Relaxed structures from a DFT study of a stack of MoSe2, WSe2 and WSe2 (bottom to top) in AbA BcB AbA stacking; sites lettered from the bottom, anions in capitals, strained to a common lattice

They can include metastable forms, forms that only their symmetry keeps from distorting, and reference structures, such as a clean host or a free molecule. Many lattices were held, and may come from another functional.

A free-standing sheet (1 Mo, 6 Se and 2 W atoms), relaxed in r2SCAN+rVV10:
9
Lattice="2.8604 -1.6514 0 2.8604 1.6514 0 0 0 31" pbc="T T F"
Se 0 0 7.23
Mo 1.907 0 8.89
Se 0 0 10.552
Se 1.907 0 13.822
W 3.814 0 15.49
Se 1.907 0 17.157
Se 0 0 20.439
W 1.907 0 22.107
Se 0 0 23.774

A free-standing sheet (1 Mo and 2 Se atoms), relaxed in rev-vdW-DF2:
3
Lattice="2.8555 -1.6486 0 2.8555 1.6486 0 0 0 18" pbc="T T F"
Se 0 0 7.323
Mo 1.904 0 9
Se 0 0 10.677

A free-standing sheet (2 Se and 1 W atoms), relaxed in rev-vdW-DF2:
3
Lattice="2.8555 -1.6486 0 2.8555 1.6486 0 0 0 18" pbc="T T F"
Se 0 0 7.313
W 1.904 0 9
Se 0 0 10.687

A free-standing sheet (1 Mo, 6 Se and 2 W atoms), relaxed in rev-vdW-DF2:
9
Lattice="2.8555 -1.6486 0 2.8555 1.6486 0 0 0 31" pbc="T T F"
Se 0 0 7.272
Mo 1.904 0 8.948
Se 0 0 10.628
Se 1.904 0 13.797
W 3.807 0 15.486
Se 1.904 0 17.174
Se 0 0 20.357
W 1.904 0 22.046
Se 0 0 23.733

A free-standing sheet (1 Mo, 6 Se and 2 W atoms), relaxed in optB86b-vdW:
9
Lattice="2.8534 -1.6474 0 2.8534 1.6474 0 0 0 31" pbc="T T F"
Se 0 0 7.256
Mo 1.902 0 8.932
Se 0 0 10.612
Se 1.902 0 13.796
W 3.805 0 15.485
Se 1.902 0 17.174
Se 0 0 20.372
W 1.902 0 22.062
Se 0 0 23.749

A free-standing sheet (1 Mo, 6 Se and 2 W atoms), relaxed in LDA:
9
Lattice="2.8144 -1.6249 0 2.8144 1.6249 0 0 0 31" pbc="T T F"
Se 0 0 7.422
Mo 1.876 0 9.081
Se 0 0 10.744
Se 1.876 0 13.809
W 3.753 0 15.483
Se 1.876 0 17.156
Se 0 0 20.239
W 1.876 0 21.914
Se 0 0 23.584
